Relaxed structures from a DFT study of these cases:
- Ag in place of one Ni atom in the top plane of the Ni-terminated δ-Ni2Si(100) surface; axes b < a < c
- Ag in place of one Ni atom 0.7 Å below the Ni-terminated δ-Ni2Si(100) surface; axes b < a < c
- Ag in place of one Ni atom 3.8 Å below the Ni-terminated δ-Ni2Si(100) surface; axes b < a < c
- Ag in place of one Ni atom 4.4 Å below the Ni-terminated δ-Ni2Si(100) surface; axes b < a < c

They can include metastable forms, forms that only their symmetry keeps from distorting, and reference structures, such as a clean host or a free molecule. Many lattices were held, and may come from another functional. Learned potentials proposed many of the starting structures, and made any amorphous part.

A slab (40 Ni and 20 Si atoms), relaxed in rev-vdW-DF2 with the first 24 atoms held:
60
Lattice="7.9554 0 0 -3.4654 6.5672 0 0 0 25.6" pbc="T T F"
Ni 0.833 1.489 5.5
Ni -0.9 4.773 5.5
Ni 3.056 2.662 6.145
Ni 1.323 5.945 6.145
Si 6.811 0.446 6.372
Si 5.078 3.729 6.372
Si 2.833 0.446 6.732
Si 1.101 3.729 6.732
Ni -0.922 2.662 6.958
Ni -2.655 5.945 6.958
Ni 4.811 1.489 7.603
Ni 3.078 4.773 7.603
Ni 1.412 1.794 8.006
Ni -0.321 5.078 8.006
Ni 7.145 0.622 8.652
Ni 5.412 3.905 8.652
Si 3.39 2.838 8.878
Si 1.657 6.122 8.878
Si -0.588 2.838 9.238
Si -2.321 6.122 9.238
Ni 3.167 0.622 9.464
Ni 1.434 3.905 9.464
Ni 5.39 1.794 10.109
Ni 3.657 5.078 10.109
Ni 0.822 1.483 10.528
Ni -0.911 4.766 10.528
Ni 3.052 2.66 11.138
Ni 1.319 5.944 11.138
Si 6.812 0.446 11.391
Si 5.079 3.73 11.391
Si 2.827 0.442 11.75
Si 1.094 3.726 11.75
Ni -0.915 2.666 12.026
Ni -2.648 5.949 12.026
Ni 4.796 1.481 12.58
Ni 3.063 4.765 12.58
Ni 1.403 1.79 13.027
Ni -0.33 5.073 13.028
Ni 7.151 0.625 13.647
Ni 5.418 3.909 13.647
Si 3.404 2.846 13.898
Si 1.671 6.13 13.899
Si -0.631 2.815 14.344
Si -2.364 6.099 14.344
Ni 3.138 0.607 14.45
Ni 1.405 3.89 14.45
Ni 5.347 1.772 15.046
Ni 3.614 5.056 15.046
Ni 0.876 1.512 15.571
Ni -0.857 4.796 15.571
Ni 3.014 2.64 16.113
Ni 1.281 5.924 16.113
Ni -0.965 2.639 16.749
Ni -2.698 5.924 16.749
Si 2.805 0.431 16.778
Si 6.711 0.393 16.811
Si 1.072 3.715 16.778
Si 4.979 3.677 16.81
Ni 4.756 1.461 17.423
Ni 3.024 4.744 17.423

A slab (1 Ag, 39 Ni and 20 Si atoms), relaxed in rev-vdW-DF2 with the first 24 atoms held:
60
Lattice="7.9554 0 0 -3.4654 6.5672 0 0 0 25.6" pbc="T T F"
Ni 0.833 1.489 5.5
Ni -0.9 4.773 5.5
Ni 3.056 2.662 6.145
Ni 1.323 5.945 6.145
Si 6.811 0.446 6.372
Si 5.078 3.729 6.372
Si 2.833 0.446 6.732
Si 1.101 3.729 6.732
Ni -0.922 2.662 6.958
Ni -2.655 5.945 6.958
Ni 4.811 1.489 7.603
Ni 3.078 4.773 7.603
Ni 1.412 1.794 8.006
Ni -0.321 5.078 8.006
Ni 7.145 0.622 8.652
Ni 5.412 3.905 8.652
Si 3.39 2.838 8.878
Si 1.657 6.122 8.878
Si -0.588 2.838 9.238
Si -2.321 6.122 9.238
Ni 3.167 0.622 9.464
Ni 1.434 3.905 9.464
Ni 5.39 1.794 10.109
Ni 3.657 5.078 10.109
Ni 0.815 1.479 10.532
Ni -0.918 4.763 10.532
Ni 3.05 2.66 11.135
Ni 1.317 5.943 11.135
Si 6.804 0.443 11.404
Si 5.072 3.726 11.403
Si 2.823 0.442 11.746
Si 1.088 3.724 11.746
Ni -0.92 2.664 12.027
Ni -2.656 5.945 12.029
Ni 4.789 1.479 12.587
Ni 3.05 4.759 12.585
Ni 1.41 1.789 13.025
Ni -0.327 5.082 13.025
Ni 7.149 0.63 13.663
Ni 5.421 3.905 13.663
Si 3.402 2.843 13.922
Si 1.668 6.131 13.922
Si -0.619 2.823 14.331
Si -2.349 6.108 14.333
Ni 3.149 0.614 14.465
Ni 1.403 3.891 14.469
Ni 3.612 5.055 15.03
Ni 5.364 1.782 15.082
Ni 0.89 1.534 15.566
Ni -0.832 4.797 15.566
Ni 3.045 2.623 16.152
Ni 1.284 5.961 16.152
Si 6.777 0.401 16.666
Si 5.02 3.728 16.668
Ni -2.682 5.932 16.725
Si 2.76 0.409 16.756
Ni -0.938 2.655 16.759
Si 1.109 3.735 16.81
Ni 3.063 4.767 17.414
Ag 4.761 1.463 17.876

A slab (1 Ag, 39 Ni and 20 Si atoms), relaxed in rev-vdW-DF2 with the first 24 atoms held:
60
Lattice="7.9554 0 0 -3.4654 6.5672 0 0 0 25.6" pbc="T T F"
Ni 0.833 1.489 5.5
Ni -0.9 4.773 5.5
Ni 3.056 2.662 6.145
Ni 1.323 5.945 6.145
Si 6.811 0.446 6.372
Si 5.078 3.729 6.372
Si 2.833 0.446 6.732
Si 1.101 3.729 6.732
Ni -0.922 2.662 6.958
Ni -2.655 5.945 6.958
Ni 4.811 1.489 7.603
Ni 3.078 4.773 7.603
Ni 1.412 1.794 8.006
Ni -0.321 5.078 8.006
Ni 7.145 0.622 8.652
Ni 5.412 3.905 8.652
Si 3.39 2.838 8.878
Si 1.657 6.122 8.878
Si -0.588 2.838 9.238
Si -2.321 6.122 9.238
Ni 3.167 0.622 9.464
Ni 1.434 3.905 9.464
Ni 5.39 1.794 10.109
Ni 3.657 5.078 10.109
Ni 0.826 1.501 10.527
Ni -0.894 4.76 10.527
Ni 3.059 2.664 11.145
Ni 1.326 5.947 11.145
Si 6.813 0.459 11.382
Si 5.091 3.723 11.383
Si 2.834 0.446 11.75
Si 1.103 3.731 11.751
Ni -2.647 5.95 11.95
Ni -0.902 2.672 12.051
Ni 4.801 1.484 12.582
Ni 3.083 4.776 12.584
Ni 1.411 1.795 13.043
Ni -0.322 5.077 13.043
Ni 7.151 0.643 13.642
Ni 5.432 3.9 13.643
Si 3.418 2.854 13.889
Si 1.685 6.137 13.889
Si -2.336 6.115 14.202
Si -0.599 2.834 14.391
Ni 1.433 3.905 14.443
Ni 3.137 0.607 14.472
Ni 5.345 1.772 15.031
Ni 3.708 5.107 15.076
Ni 0.832 1.353 15.637
Ni -1.014 4.851 15.637
Ni 2.974 2.657 16.094
Ni 1.272 5.884 16.093
Si 6.688 0.384 16.725
Ni -0.967 2.64 16.739
Si 4.956 3.664 16.723
Si 2.91 0.487 16.775
Si 1.036 3.697 16.766
Ni 4.793 1.482 17.425
Ni 3.012 4.74 17.427
Ag -2.585 5.983 17.646

A slab (1 Ag, 39 Ni and 20 Si atoms), relaxed in rev-vdW-DF2 with the first 24 atoms held:
60
Lattice="7.9554 0 0 -3.4654 6.5672 0 0 0 25.6" pbc="T T F"
Ni 0.833 1.489 5.5
Ni -0.9 4.773 5.5
Ni 3.056 2.662 6.145
Ni 1.323 5.945 6.145
Si 6.811 0.446 6.372
Si 5.078 3.729 6.372
Si 2.833 0.446 6.732
Si 1.101 3.729 6.732
Ni -0.922 2.662 6.958
Ni -2.655 5.945 6.958
Ni 4.811 1.489 7.603
Ni 3.078 4.773 7.603
Ni 1.412 1.794 8.006
Ni -0.321 5.078 8.006
Ni 7.145 0.622 8.652
Ni 5.412 3.905 8.652
Si 3.39 2.838 8.878
Si 1.657 6.122 8.878
Si -0.588 2.838 9.238
Si -2.321 6.122 9.238
Ni 3.167 0.622 9.464
Ni 1.434 3.905 9.464
Ni 5.39 1.794 10.109
Ni 3.657 5.078 10.109
Ni 0.831 1.488 10.528
Ni -0.886 4.78 10.542
Ni 1.343 5.955 11.128
Ni 3.057 2.663 11.165
Si 5.1 3.741 11.27
Si 6.825 0.453 11.379
Si 2.835 0.433 11.741
Si 1.091 3.736 11.74
Ni -0.909 2.673 12.044
Ni -2.637 5.95 12.045
Ni 4.788 1.466 12.608
Ni 3.047 4.766 12.608
Ni 1.392 1.784 13.034
Ni -0.239 5.121 13.06
Ni 7.177 0.638 13.612
Ag 5.429 3.914 13.779
Si 3.279 2.779 13.874
Si 1.716 6.152 13.977
Si -0.474 2.748 14.443
Si -2.329 6.265 14.444
Ni 3.204 0.617 14.534
Ni 1.452 3.935 14.534
Ni 5.475 1.669 15.133
Ni 3.602 5.218 15.132
Ni -0.79 4.828 15.648
Ni 1.064 1.609 15.709
Ni 3.205 2.738 16.132
Ni 1.341 5.952 16.234
Ni -0.852 2.652 16.817
Ni -2.622 6.005 16.816
Si 2.904 0.509 16.869
Si 1.195 3.747 16.869
Si 6.765 0.418 16.954
Si 5.135 3.756 16.99
Ni 4.844 1.537 17.52
Ni 3.14 4.768 17.52

A slab (1 Ag, 39 Ni and 20 Si atoms), relaxed in rev-vdW-DF2 with the first 24 atoms held:
60
Lattice="7.9554 0 0 -3.4654 6.5672 0 0 0 25.6" pbc="T T F"
Ni 0.833 1.489 5.5
Ni -0.9 4.773 5.5
Ni 3.056 2.662 6.145
Ni 1.323 5.945 6.145
Si 6.811 0.446 6.372
Si 5.078 3.729 6.372
Si 2.833 0.446 6.732
Si 1.101 3.729 6.732
Ni -0.922 2.662 6.958
Ni -2.655 5.945 6.958
Ni 4.811 1.489 7.603
Ni 3.078 4.773 7.603
Ni 1.412 1.794 8.006
Ni -0.321 5.078 8.006
Ni 7.145 0.622 8.652
Ni 5.412 3.905 8.652
Si 3.39 2.838 8.878
Si 1.657 6.122 8.878
Si -0.588 2.838 9.238
Si -2.321 6.122 9.238
Ni 3.167 0.622 9.464
Ni 1.434 3.905 9.464
Ni 5.39 1.794 10.109
Ni 3.657 5.078 10.109
Ni -0.956 4.743 10.534
Ni 0.777 1.459 10.566
Ni 3.086 2.678 11.122
Ni 1.283 5.926 11.113
Si 6.756 0.417 11.453
Si 5.068 3.724 11.473
Si 2.763 0.508 11.678
Si 1.111 3.638 11.678
Ni -0.935 2.629 12.11
Ni -2.69 5.954 12.11
Ni 4.737 1.412 12.657
Ni 2.971 4.757 12.657
Ni 1.423 1.801 13.096
Ag -0.337 5.071 13.122
Ni 7.155 0.629 13.71
Ni 5.361 3.88 13.741
Si 3.365 2.827 14.02
Si 1.755 6.175 14.18
Si -0.675 2.757 14.505
Si -2.438 6.097 14.505
Ni 3.105 0.602 14.632
Ni 1.382 3.867 14.632
Ni 5.303 1.774 15.161
Ni 3.588 5.021 15.161
Ni 0.881 1.515 15.675
Ni -0.958 4.743 15.764
Ni 3.004 2.636 16.25
Ni 1.201 5.882 16.331
Si 2.742 0.432 16.943
Ni -0.988 2.56 16.896
Si 1.037 3.664 16.943
Ni -2.778 5.951 16.895
Si 4.986 3.681 16.983
Si 6.611 0.341 17.084
Ni 4.696 1.47 17.576
Ni 2.996 4.691 17.577
